Relaxed crystal structures

Sr6Ca7 (R-3m), relaxed in r2SCAN:
{"group": "R-3m", "cell": {"a": 7.502, "c": 40.472}, "sites": [["Sr", "6c", 0, 0, 0.1662], ["Sr", "6c", 0, 0, 0.3502], ["Sr", "6c", 0, 0, 0.4521], ["Ca", "3a", 0, 0, 0], ["Ca", "18h", 0.1655, 0.8345, 0.7432]]}

Ti6Cr7 (R-3m), relaxed in r2SCAN:
{"group": "R-3m", "cell": {"a": 4.803, "c": 27.016}, "sites": [["Ti", "6c", 0, 0, 0.1677], ["Ti", "6c", 0, 0, 0.351], ["Ti", "6c", 0, 0, 0.4558], ["Cr", "3a", 0, 0, 0], ["Cr", "18h", 0.165, 0.835, 0.7409]]}

Ti6Zn7 (R-3m), relaxed in r2SCAN:
{"group": "R-3m", "cell": {"a": 4.999, "c": 27.275}, "sites": [["Ti", "6c", 0, 0, 0.1662], ["Ti", "6c", 0, 0, 0.3509], ["Ti", "6c", 0, 0, 0.4552], ["Zn", "3a", 0, 0, 0], ["Zn", "18h", 0.1647, 0.8353, 0.7428]]}

Ti6Cr7 (R-3m), relaxed in PBEsol:
{"group": "R-3m", "cell": {"a": 4.769, "c": 26.782}, "sites": [["Ti", "6c", 0, 0, 0.1676], ["Ti", "6c", 0, 0, 0.3509], ["Ti", "6c", 0, 0, 0.4556], ["Cr", "3a", 0, 0, 0], ["Cr", "18h", 0.165, 0.835, 0.741]]}

Li6Ni7 (R-3m), relaxed in r2SCAN:
{"group": "R-3m", "cell": {"a": 4.701, "c": 25.123}, "sites": [["Li", "6c", 0, 0, 0.1642], ["Li", "6c", 0, 0, 0.3476], ["Li", "6c", 0, 0, 0.4465], ["Ni", "3a", 0, 0, 0], ["Ni", "18h", 0.1648, 0.8352, 0.7425]]}

Zr6Cr7 (C2/m), relaxed in r2SCAN:
{"group": "C2/m", "cell": {"a": 8.732, "b": 5.489, "c": 10.417, "beta": 108.61}, "sites": [["Zr", "4i", 0.1697, 0, 0.4998], ["Zr", "4i", 0.3502, 0, 0.0462], ["Zr", "4i", 0.4552, 0, 0.3571], ["Cr", "2a", 0, 0, 0], ["Cr", "4i", 0.0941, 0, 0.7743], ["Cr", "8j", 0.1539, 0.2508, 0.2151]]}

Zr6Cr7 (R-3m), relaxed in PBEsol:
{"group": "R-3m", "cell": {"a": 4.955, "c": 29.073}, "sites": [["Zr", "6c", 0, 0, 0.167], ["Zr", "6c", 0, 0, 0.3502], ["Zr", "6c", 0, 0, 0.4521], ["Cr", "3a", 0, 0, 0], ["Cr", "18h", 0.1649, 0.8351, 0.7381]]}

Nb6V7 (R-3m), relaxed in r2SCAN:
{"group": "R-3m", "cell": {"a": 5.048, "c": 27.778}, "sites": [["Nb", "6c", 0, 0, 0.1674], ["Nb", "6c", 0, 0, 0.3513], ["Nb", "6c", 0, 0, 0.4549], ["V", "3a", 0, 0, 0], ["V", "18h", 0.1659, 0.8341, 0.741]]}

Nb6Co7 (R-3m), relaxed in PBEsol:
{"group": "R-3m", "cell": {"a": 4.814, "c": 25.708}, "sites": [["Nb", "6c", 0, 0, 0.1653], ["Nb", "6c", 0, 0, 0.3444], ["Nb", "6c", 0, 0, 0.4492], ["Co", "3a", 0, 0, 0], ["Co", "18h", 0.1655, 0.8345, 0.9243]]}
